Relaxed crystal structures

Pt5InP (P4/mmm), relaxed in r2SCAN:
{"group": "P4/mmm", "cell": {"a": 3.963, "c": 7.025}, "sites": [["Pt", "1a", 0, 0, 0], ["Pt", "4i", 0, 0.5, 0.2976], ["In", "1c", 0.5, 0.5, 0], ["P", "1b", 0, 0, 0.5]]}

Pd4PtInSi (P4/mmm), relaxed in r2SCAN:
{"group": "P4/mmm", "cell": {"a": 3.967, "c": 6.991}, "sites": [["Pt", "1a", 0, 0, 0], ["Pd", "4i", 0, 0.5, 0.2976], ["In", "1c", 0.5, 0.5, 0], ["Si", "1b", 0, 0, 0.5]]}

PdPt4InSi (P4/mmm), relaxed in r2SCAN:
{"group": "P4/mmm", "cell": {"a": 3.957, "c": 7.075}, "sites": [["Pd", "1a", 0, 0, 0], ["Pt", "4i", 0, 0.5, 0.296], ["In", "1c", 0.5, 0.5, 0], ["Si", "1b", 0, 0, 0.5]]}

Pd5InSb (P4/mmm), relaxed in PBE:
{"group": "P4/mmm", "cell": {"a": 4.094, "c": 7.417}, "sites": [["Pd", "1a", 0, 0, 0], ["Pd", "4i", 0, 0.5, 0.269], ["In", "1c", 0.5, 0.5, 0], ["Sb", "1b", 0, 0, 0.5]]}

Ni5InP (P4/mmm), relaxed in r2SCAN:
{"group": "P4/mmm", "cell": {"a": 3.652, "c": 6.367}, "sites": [["Ni", "1a", 0, 0, 0], ["Ni", "4i", 0, 0.5, 0.3004], ["In", "1c", 0.5, 0.5, 0], ["P", "1b", 0, 0, 0.5]]}

Pd5InGe (P4/mmm), relaxed in r2SCAN:
{"group": "P4/mmm", "cell": {"a": 4.012, "c": 7.007}, "sites": [["Pd", "1a", 0, 0, 0], ["Pd", "4i", 0, 0.5, 0.2882], ["In", "1c", 0.5, 0.5, 0], ["Ge", "1b", 0, 0, 0.5]]}

Pd5InGe (P4/nmm), relaxed in r2SCAN:
{"group": "P4/nmm", "origin": 1, "cell": {"a": 4.058, "c": 13.707}, "sites": [["Pd", "2a", 0, 0, 0], ["Pd", "2b", 0, 0, 0.5], ["Pd", "4f", 0, 0, 0.2142], ["Pd", "2c", 0, 0.5, 0.3598], ["In", "2c", 0, 0.5, 0.6416], ["Ge", "2c", 0, 0.5, 0.1109]]}

Pd5InGe (I4mm), relaxed in r2SCAN:
{"group": "I4mm", "cell": {"a": 4.021, "c": 14.002}, "sites": [["Pd", "2a", 0, 0, 0.003], ["In", "2a", 0, 0, 0.5088], ["Ge", "2a", 0, 0, 0.2528], ["Pd", "4b", 0, 0.5, 0.1488], ["Pd", "4b", 0, 0.5, 0.3589]]}
